Relaxed structures from a DFT study of Zn on Ga's site next to a vacancy of O in InGaZnO4 (P2/m)

They can include metastable forms and reference structures, such as a clean host or a free molecule. Learned potentials proposed many of the starting structures, and made any amorphous part.

A periodic cell (Ga23In24O95Zn25, charge -1), relaxed in r2SCAN:
167
Lattice="-9.5138 3.2959 -8.5977 -2.0024 -9.8877 8.5977 -7.7605 6.5918 8.5977" pbc="T T T"
O -11.467 4.945 -5.416
O -8.612 3.299 -5.299
In -10.525 0.01 -4.292
In -7.642 1.65 -4.284
In -10.522 3.287 -4.292
O -6.636 -0.001 -3.298
O -9.57 -1.647 -3.17
O -12.42 3.322 -3.248
O -9.545 1.65 -3.14
Zn -12.456 -0.011 -1.284
Zn -6.679 -0.013 -1.301
Zn -12.455 3.301 -1.285
Zn -6.693 3.286 -1.299
Zn -12.458 6.601 -1.315
Ga -9.565 -1.651 -1.225
Ga -9.547 1.639 -1.208
Ga -3.817 1.614 -1.223
Ga -9.562 4.948 -1.224
Ga -15.331 8.245 -1.228
O -10.485 -3.295 -1.02
O -4.702 -0.064 -1.041
O -10.476 -0.006 -1.011
O -10.47 3.294 -0.999
O -7.717 -1.647 -0.944
O -13.483 1.646 -0.912
O -7.693 1.631 -0.922
O -13.483 4.956 -0.909
O -9.534 -4.952 0.919
O -9.529 -1.66 0.931
O -3.811 1.539 0.924
O -9.52 1.63 0.921
O -15.338 4.962 0.905
O -9.545 4.956 0.929
O -15.326 8.245 0.91
O -12.558 -3.308 1.036
O -6.734 -3.286 1.02
O -12.547 -0.01 1.027
O -6.73 -0.02 1.032
O -1.023 0.035 0.967
O -12.555 3.296 1.032
O -6.785 3.287 1.029
O -12.556 6.608 1.039
Ga -7.676 -4.916 1.226
Ga -13.469 -1.662 1.228
Ga -7.666 -1.653 1.226
Zn -2.173 -1.647 1.242
Ga -13.473 1.639 1.207
Ga -7.661 1.616 1.239
Ga -13.483 4.956 1.194
Zn -10.613 -6.593 1.311
Zn -10.572 -3.308 1.299
Zn -4.657 -2.989 1.293
Zn -4.652 -0.315 1.295
Zn -10.558 -0.012 1.31
Zn -10.556 3.285 1.278
Zn -16.387 6.614 1.312
O -13.485 1.627 3.148
O -13.497 4.946 3.129
O -13.486 8.267 3.15
O -7.705 -4.939 3.17
O -7.706 -1.654 3.173
O -13.465 -1.647 3.173
O -7.702 1.645 3.181
O -7.691 4.94 3.173
O -10.617 -3.296 3.287
O -4.846 -3.287 3.295
O -1.963 -1.647 3.269
O -10.616 0.002 3.292
O -4.843 -0.016 3.298
O -16.376 3.3 3.282
O -10.597 3.277 3.254
O -4.862 3.286 3.289
O -16.375 6.598 3.298
O -10.596 6.61 3.258
In -12.532 3.279 4.201
In -12.533 6.613 4.2
In -6.758 -6.589 4.298
In -9.636 -4.945 4.297
In -3.883 -4.94 4.289
In -12.519 -3.3 4.297
In -6.748 -3.298 4.289
In -9.633 -1.65 4.294
In -3.868 -1.65 4.343
In -15.4 -1.65 4.284
In -12.518 -0.001 4.303
In -6.746 -0.006 4.285
In -3.882 1.64 4.292
In -15.406 1.651 4.302
In -9.636 1.65 4.322
In -6.761 3.29 4.328
In -15.403 4.949 4.304
In -9.618 4.943 4.251
O -8.656 -6.588 5.315
O -2.904 -6.587 5.308
O -14.422 -3.291 5.309
O -8.656 -3.3 5.307
O -2.91 -3.324 5.346
O -14.423 0 5.305
O -8.652 -0.009 5.302
O -14.404 3.298 5.293
O -8.675 3.308 5.327
O -11.594 4.944 5.267
O -5.838 -8.263 5.414
O -5.816 -4.955 5.436
O -11.569 -4.943 5.435
O -5.816 -1.655 5.443
O -11.57 -1.647 5.429
O -5.808 1.639 5.434
O -17.326 1.663 5.426
O -11.593 1.671 5.408
Ga -11.589 4.943 7.122
Zn -2.948 -6.593 7.29
Zn -8.701 -3.3 7.288
Zn -14.459 0.012 7.289
Zn -8.708 -0.003 7.286
Zn -14.445 3.306 7.293
Ga -5.818 -4.964 7.377
Ga -5.824 -1.654 7.378
Ga -11.569 -1.628 7.374
Ga -17.327 1.648 7.378
Ga -11.58 1.68 7.369
Ga -5.829 1.658 7.375
Zn -8.736 3.318 7.361
Zn -8.73 6.572 7.365
O -18.239 0.004 7.531
O -6.731 3.309 7.527
O -12.465 3.357 7.548
O -3.983 -8.219 7.627
O -6.721 -6.62 7.584
O -12.482 -3.287 7.579
O -6.727 -3.313 7.584
O -12.483 0.026 7.562
O -6.734 -0.002 7.575
O -9.743 1.625 7.623
O -9.839 4.946 7.626
O -9.715 -4.951 7.674
O -3.973 -4.951 7.692
O -9.72 -1.656 7.665
O -15.478 -1.639 7.672
O -15.473 1.665 7.656
O -5.811 -4.976 9.541
O -5.815 -1.651 9.519
O -11.562 -1.604 9.509
O -11.579 1.751 9.515
O -8.803 -3.294 9.627
O -14.545 0.016 9.615
O -8.818 0.004 9.63
O -8.795 3.261 9.562
Ga -3.955 -8.268 9.829
Ga -9.696 -4.952 9.828
Ga -15.478 -1.625 9.803
Ga -9.716 -1.644 9.836
Ga -9.721 1.674 9.824
Zn -6.804 -6.671 9.904
Zn -12.571 -3.268 9.877
Zn -6.824 -3.313 9.907
Zn -6.837 0.012 9.895
Zn -12.565 0.076 9.903
O -9.718 -1.656 11.778
O -9.717 1.649 11.773
O -6.87 -3.291 11.888
O -12.617 -0.004 11.886
In -8.768 -3.292 12.927
In -11.645 -1.652 12.927
In -8.768 0.007 12.886
O -10.678 -3.312 13.929
O -7.8 -4.942 14.018
